Relaxed surfaces of Ni2B (I4/mcm)

Miller indices refer to the conventional cell with roughly a = 5.0 Å, c = 4.2 Å. A slab's termination, or an adsorbate's site, needn't be the most stable one. Unless it was free, the lattice is the bulk crystal's, which may come from another functional.

A (211) slab with H2O added as an adsorbate (B20H2Ni40O), relaxed in RPBE with the first 32 atoms held:
63
Lattice="3.3475 6.5543 0 -4.9404 6.5543 0 0 0 22.9213" pbc="T T F"
B -2.433 4.215 5.971
B 1.711 4.215 5.971
Ni 0.448 0.877 6.055
Ni -0.358 4.575 6.136
Ni -0.349 7.432 6.055
Ni -1.155 11.129 6.136
Ni -1.519 2.391 6.222
Ni -2.315 8.946 6.222
B 0.614 2.842 6.471
B -0.182 9.397 6.471
Ni -2.424 6.174 6.55
Ni 1.72 6.174 6.55
B -0.596 1.086 7.751
B -1.393 7.641 7.751
Ni -2.539 4.203 7.992
Ni 1.604 4.203 7.992
Ni -0.398 5.819 8.222
Ni -3.405 7.993 8.201
Ni 0.739 7.993 8.201
Ni -1.195 12.373 8.222
Ni -0.474 3.085 8.509
Ni -1.271 9.639 8.509
B -2.451 6.185 8.692
B 1.693 6.185 8.692
B 0.518 4.569 9.771
B -0.278 11.123 9.771
Ni -0.622 1.089 9.889
Ni -1.419 7.643 9.889
Ni -1.515 4.918 10.208
Ni -3.425 9.294 10.213
Ni 0.719 9.294 10.213
Ni -2.312 11.473 10.208
Ni -3.515 6.572 10.536
Ni 0.621 6.568 10.535
B -0.517 3.088 10.649
B -1.315 9.639 10.649
B -2.485 8.023 11.729
B 1.652 8.025 11.725
Ni 0.477 4.566 11.906
Ni -0.324 11.128 11.9
Ni 0.4 1.835 12.195
Ni 2.6 6.223 12.214
Ni -0.4 8.385 12.196
Ni -1.507 6.205 12.262
Ni -1.609 3.459 12.421
Ni -2.397 10.009 12.427
B -3.546 6.566 12.665
B 0.577 6.565 12.701
Ni 1.634 8.039 13.849
B -0.625 4.815 13.879
Ni -2.52 8.034 13.858
B -1.414 11.368 13.959
Ni -2.648 5.254 14.199
Ni 1.527 5.253 14.183
Ni 0.349 3.086 14.276
Ni -0.444 9.642 14.265
B -1.715 3.44 14.444
Ni -4.596 6.78 14.357
Ni -0.455 6.768 14.449
B -2.512 9.989 14.449
O -0.296 6.998 16.621
H 0.175 7.85 16.691
H 0.368 6.331 16.873

A (211) slab with NH3 added as an adsorbate (B20H3NNi40), relaxed in RPBE with the first 32 atoms held:
64
Lattice="3.3475 6.5543 0 -4.9404 6.5543 0 0 0 22.9213" pbc="T T F"
B -2.433 4.215 5.971
B 1.711 4.215 5.971
Ni 0.448 0.877 6.055
Ni -0.358 4.575 6.136
Ni -0.349 7.432 6.055
Ni -1.155 11.129 6.136
Ni -1.519 2.391 6.222
Ni -2.315 8.946 6.222
B 0.614 2.842 6.471
B -0.182 9.397 6.471
Ni -2.424 6.174 6.55
Ni 1.72 6.174 6.55
B -0.596 1.086 7.751
B -1.393 7.641 7.751
Ni -2.539 4.203 7.992
Ni 1.604 4.203 7.992
Ni -0.398 5.819 8.222
Ni -3.405 7.993 8.201
Ni 0.739 7.993 8.201
Ni -1.195 12.373 8.222
Ni -0.474 3.085 8.509
Ni -1.271 9.639 8.509
B -2.451 6.185 8.692
B 1.693 6.185 8.692
B 0.518 4.569 9.771
B -0.278 11.123 9.771
Ni -0.622 1.089 9.889
Ni -1.419 7.643 9.889
Ni -1.515 4.918 10.208
Ni -3.425 9.294 10.213
Ni 0.719 9.294 10.213
Ni -2.312 11.473 10.208
Ni -3.513 6.573 10.536
Ni 0.62 6.568 10.535
B -0.518 3.088 10.65
B -1.316 9.638 10.65
B -2.483 8.025 11.728
B 1.652 8.026 11.725
Ni 0.477 4.564 11.904
Ni -0.325 11.127 11.895
Ni 0.399 1.835 12.194
Ni 2.6 6.223 12.212
Ni -0.4 8.385 12.197
Ni -1.497 6.205 12.269
Ni -1.611 3.459 12.422
Ni -2.398 10.011 12.431
B -3.544 6.567 12.662
B 0.578 6.566 12.705
Ni 1.634 8.038 13.847
B -0.629 4.822 13.866
Ni -2.527 8.034 13.856
B -1.417 11.364 13.968
Ni -2.658 5.251 14.194
Ni 1.525 5.26 14.183
Ni 0.344 3.093 14.272
Ni -0.45 9.639 14.273
B -1.718 3.443 14.446
Ni -4.598 6.778 14.355
Ni -0.473 6.777 14.475
B -2.519 9.988 14.454
N -0.448 6.929 16.523
H 0.274 7.583 16.831
H -1.35 7.271 16.864
H -0.265 6.02 16.953
